Relaxed crystal structures

MnFeAl12 (Amm2), relaxed in r2SCAN:
{"group": "Amm2", "cell": {"a": 8.72, "b": 7.449, "c": 6.405}, "sites": [["Mn", "2a", 0, 0, 0], ["Fe", "2b", 0.5, 0, 0.0773], ["Al", "4c", 0.1507, 0, 0.6819], ["Al", "4c", 0.3488, 0, 0.3909], ["Al", "4d", 0, 0.1827, 0.3279], ["Al", "4e", 0.5, 0.1828, 0.7484], ["Al", "8f", 0.2513, 0.1752, 0.0359]]}

Mn2FeAl3 (C2/m), no spin, relaxed in r2SCAN:
{"group": "C2/m", "cell": {"a": 6.867, "b": 4.243, "c": 4.99, "beta": 85.12}, "sites": [["Mn", "4i", 0.3646, 0, 0.6328], ["Fe", "2a", 0, 0, 0], ["Al", "2c", 0, 0, 0.5], ["Al", "4i", 0.3236, 0, 0.1433]]}
